Relaxed crystal structures

Rb3Ta2NCl10 (I4/mmm), relaxed in r2SCAN+rVV10:
{"group": "I4/mmm", "cell": {"a": 7.03, "c": 18.163}, "sites": [["Rb", "2a", 0, 0, 0], ["Rb", "4d", 0, 0.5, 0.25], ["Ta", "4e", 0, 0, 0.3979], ["N", "2b", 0, 0, 0.5], ["Cl", "4e", 0, 0, 0.2563], ["Cl", "16m", 0.2393, 0.2393, 0.3869]]}

RbTaCl6 (C2/c), relaxed in r2SCAN+rVV10:
{"group": "C2/c", "cell": {"a": 11.861, "b": 6.14, "c": 11.961, "beta": 101.52}, "sites": [["Rb", "4e", 0, 0.4005, 0.25], ["Ta", "4c", 0.25, 0.25, 0], ["Cl", "8f", 0.4217, 0.4007, 0.1055], ["Cl", "8f", 0.1468, 0.5617, 0.0351], ["Cl", "8f", 0.2141, 0.0868, 0.1678]]}

RbCl3 (Pnma), relaxed in HSE06:
{"group": "Pnma", "cell": {"a": 9.591, "b": 6.125, "c": 8.798}, "sites": [["Rb", "4c", 0.8227, 0.25, 0.4439], ["Cl", "4c", 0.1695, 0.25, 0.3929], ["Cl", "4c", 0.3767, 0.25, 0.5694], ["Cl", "4c", 0.5479, 0.25, 0.7195]]}

RbCl (Fm-3m), relaxed in HSE06:
{"group": "Fm-3m", "cell": {"a": 6.659}, "sites": [["Rb", "4a", 0, 0, 0], ["Cl", "4b", 0.5, 0.5, 0.5]]}

RbCl5 (I4/mmm), relaxed in r2SCAN+rVV10:
{"group": "I4/mmm", "cell": {"a": 7.564, "c": 6.547}, "sites": [["Rb", "2b", 0, 0, 0.5], ["Cl", "2a", 0, 0, 0], ["Cl", "8i", 0.3618, 0, 0]]}

RbCl3 (I4/mcm), relaxed in r2SCAN+rVV10:
{"group": "I4/mcm", "cell": {"a": 7.726, "c": 8.029}, "sites": [["Rb", "4a", 0, 0, 0.25], ["Cl", "4d", 0, 0.5, 0], ["Cl", "8h", 0.2104, 0.7104, 0]]}

RbCl3 (Pnnm), relaxed in r2SCAN+rVV10:
{"group": "Pnnm", "cell": {"a": 5.169, "b": 9.156, "c": 5.162}, "sites": [["Rb", "2a", 0, 0, 0], ["Cl", "2c", 0, 0.5, 0], ["Cl", "4g", 0.3027, 0.3146, 0]]}

RbCl3 (P212121), relaxed in r2SCAN+rVV10:
{"group": "P2_12_12_1", "cell": {"a": 5.325, "b": 8.266, "c": 10.683}, "sites": [["Rb", "4a", 0.1344, 0.0522, 0.3643], ["Cl", "4a", 0.0256, 0.1578, 0.0698], ["Cl", "4a", 0.1095, 0.205, 0.6604], ["Cl", "4a", 0.2211, 0.5179, 0.883]]}
